Relaxed structures: P-4m2 Si3Ge(110) [diamond structure (100)] on Pnma SrSnO3(010)

1 cell of Si3Ge(110) on 1 of SrSnO3(010), with [1-10] along [001]; the film is strained by +4.5% and +4.1% in the plane and −3.8% along its normal. The learned potential PET-MAD placed the film on the substrate, for up to three pairs of terminations. DFT then relaxed up to 6 Å on each side of the interface, with the rest of the substrate held and the rest of the film rigid, and the same atoms of each slab alone.

The interface (Ge9H4O30Si27Sn10Sr10), relaxed in r2SCAN+rVV10:
90
Lattice="5.7181 0 0 0 5.7189 0 0 0 57.6" pbc="T T F"
O 0.296 0.087 6.78
O 2.564 2.946 6.781
Sr 0.093 2.667 6.955
Sr 2.773 5.524 6.956
O 4.036 1.17 8.58
O 4.541 4.031 8.576
Sn 2.87 2.846 8.794
Sn 5.71 5.705 8.792
O 1.186 1.665 9.073
O 1.673 4.523 9.071
O 3.232 2.777 10.823
O 5.347 5.635 10.822
Sr 2.837 0.162 10.851
Sr 0.024 3.024 10.85
O 1.242 1.615 12.562
O 1.617 4.475 12.562
Sn 0 0 12.844
Sn 2.859 2.859 12.844
O 4.101 1.244 13.126
O 4.476 4.103 13.126
O 0.38 0.071 14.864
Sr 5.689 2.712 14.864
O 2.479 2.93 14.864
Sr 2.888 5.571 14.864
O 4.101 1.244 16.603
O 4.476 4.103 16.603
Sn 0 0 16.885
Sn 2.859 2.859 16.885
O 1.242 1.615 17.167
O 1.617 4.475 17.167
Sr 2.83 0.148 18.905
O 3.24 2.789 18.905
Sr 0.029 3.007 18.905
O 5.338 5.648 18.905
O 1.299 1.596 20.647
O 1.595 4.474 20.637
Sn 0 0.019 20.927
Sn 2.87 2.892 20.939
O 4.47 4.145 21.142
O 4.141 1.312 21.157
Sr 2.843 5.611 22.702
Sr 0.063 2.683 22.827
O 0.359 0.215 22.959
O 2.467 3.055 22.993
O 4.596 4.167 24.204
O 3.772 1.08 24.698
Sn 5.535 5.688 25.045
Sn 3.029 3.369 25.128
O 1.897 5.141 25.177
O 0.993 1.672 25.31
Si 2.435 0.923 25.723
Ge 4.998 5.075 27.69
Si 3.129 1.018 27.924
Si 4.103 3.025 28.868
Si 1.182 0.191 29.034
Si 5.54 1.683 30.307
Ge 2.596 4.377 30.293
Si 4.06 0.21 31.572
Si 1.212 3.002 31.684
Si 2.636 1.606 32.956
Ge 5.496 4.465 32.956
Si 1.205 0.216 34.269
Si 4.066 2.998 34.27
Si 5.495 1.606 35.586
Ge 2.637 4.465 35.586
Si 4.064 0.216 36.899
Si 1.206 2.998 36.9
Si 2.636 1.606 38.216
Ge 5.496 4.465 38.216
Si 1.205 0.216 39.529
Si 4.066 2.998 39.53
Si 5.495 1.606 40.846
Ge 2.637 4.465 40.846
Si 4.064 0.216 42.16
Si 1.206 2.998 42.16
Si 2.636 1.606 43.476
Ge 5.496 4.465 43.477
Si 1.21 0.21 44.787
Si 4.06 3.009 44.799
Si 5.505 1.605 46.102
Ge 2.63 4.479 46.121
Si 4.088 0.212 47.434
Si 1.19 3.016 47.433
Si 2.696 1.673 48.705
Ge 5.422 4.399 48.749
H 1.895 0.826 49.632
H 0.548 5.203 49.742
Si 4.004 3.039 50.061
H 3.137 3.911 50.904
H 4.842 2.2 50.962

The strained slab of P-4m2 Si3Ge(110) [diamond structure (100)] alone (Ge9H4Si27), relaxed in r2SCAN+rVV10:
40
Lattice="5.7181 0 0 0 5.7189 0 0 0 38.4" pbc="T T F"
Si 3.446 0.568 6.999
Ge 5.304 0.216 8.377
Si 3.21 2.291 8.476
Si 1.37 1.309 9.681
Si 4.317 4.059 9.673
Ge 2.775 5.474 10.992
Si 0.007 2.71 11.065
Si 4.244 1.254 12.313
Si 1.406 4.07 12.408
Si 2.826 2.663 13.687
Ge 5.686 5.522 13.688
Si 1.394 1.273 15.001
Si 4.255 4.055 15.001
Si 5.685 2.663 16.317
Ge 2.827 5.522 16.318
Si 4.253 1.273 17.631
Si 1.396 4.055 17.631
Si 2.826 2.663 18.947
Ge 5.686 5.522 18.948
Si 1.394 1.273 20.261
Si 4.255 4.055 20.261
Si 5.685 2.663 21.577
Ge 2.827 5.522 21.578
Si 4.253 1.273 22.891
Si 1.396 4.055 22.892
Si 2.826 2.663 24.207
Ge 5.686 5.522 24.208
Si 1.4 1.267 25.518
Si 4.249 4.066 25.53
Si 5.694 2.663 26.833
Ge 2.82 5.536 26.853
Si 4.277 1.269 28.165
Si 1.38 4.073 28.164
Si 2.886 2.73 29.436
Ge 5.612 5.456 29.481
H 2.084 1.883 30.363
H 0.738 0.541 30.473
Si 4.193 4.096 30.792
H 3.327 4.968 31.635
H 5.032 3.257 31.694

The interface (Ge9H4O30Si27Sn10Sr10), relaxed in r2SCAN+rVV10:
90
Lattice="5.7181 0 0 0 5.7189 0 0 0 57.6" pbc="T T F"
O 1.209 1.628 6.573
O 1.644 4.476 6.588
Sn 2.815 2.835 6.832
Sn 0.05 5.699 6.84
O 4.165 1.298 7.031
O 4.42 4.159 7.031
O 0.364 0.062 8.832
Sr 5.684 2.725 8.759
O 2.497 2.914 8.829
Sr 2.896 5.584 8.756
O 4.093 1.234 10.55
O 4.482 4.096 10.547
Sn 2.861 2.86 10.843
Sn 5.717 5.718 10.843
O 1.242 1.615 11.118
O 1.617 4.475 11.118
Sr 2.83 0.148 12.857
O 3.24 2.789 12.857
Sr 0.029 3.007 12.857
O 5.338 5.648 12.857
O 1.242 1.615 14.595
O 1.617 4.475 14.595
Sn 0 0 14.877
Sn 2.859 2.859 14.877
O 4.101 1.244 15.159
O 4.476 4.103 15.159
O 0.38 0.071 16.897
Sr 5.689 2.712 16.897
O 2.479 2.93 16.897
Sr 2.888 5.571 16.897
O 4.101 1.244 18.635
O 4.476 4.103 18.635
Sn 0 0 18.917
Sn 2.859 2.859 18.917
O 1.242 1.615 19.199
O 1.617 4.475 19.199
Sr 2.831 0.165 20.903
Sr 0.039 3.015 20.924
O 5.315 5.657 20.917
O 3.241 2.765 20.963
O 1.652 4.542 22.641
O 1.212 1.622 22.714
Sn 0.013 5.715 22.909
Sn 2.88 2.862 22.981
O 4.57 4.08 23.23
O 4.138 1.209 23.313
Sr 0.095 2.719 24.936
O 2.485 3.049 24.896
Sr 2.956 5.473 24.978
O 0.323 5.696 25.137
Si 0.241 5.651 26.823
Ge 4.445 3.928 27.647
Si 1.904 1.341 27.738
Si 0.379 2.689 29.046
Si 3.163 5.497 29.074
Ge 4.637 1.232 30.383
Si 1.763 4.094 30.421
Si 3.17 2.653 31.719
Si 0.364 5.527 31.728
Si 1.767 1.232 33.053
Ge 4.625 4.09 33.054
Si 0.377 2.663 34.367
Si 3.158 5.521 34.367
Ge 4.625 1.231 35.684
Si 1.767 4.091 35.683
Si 3.158 2.662 36.997
Si 0.377 5.523 36.997
Si 1.767 1.232 38.313
Ge 4.625 4.09 38.314
Si 0.377 2.663 39.627
Si 3.158 5.521 39.627
Ge 4.625 1.231 40.944
Si 1.767 4.091 40.944
Si 3.158 2.662 42.258
Si 0.377 5.523 42.257
Si 1.767 1.232 43.574
Ge 4.625 4.09 43.574
Si 0.37 2.658 44.884
Si 3.169 5.527 44.896
Ge 4.639 1.238 46.219
Si 1.766 4.082 46.2
Si 3.176 2.678 47.531
Si 0.372 5.499 47.531
Si 1.833 1.172 48.803
Ge 4.559 4.164 48.847
H 0.986 1.973 49.729
H 5.362 3.32 49.839
Si 3.2 5.583 50.158
H 4.071 0.731 51.001
H 2.361 4.744 51.06
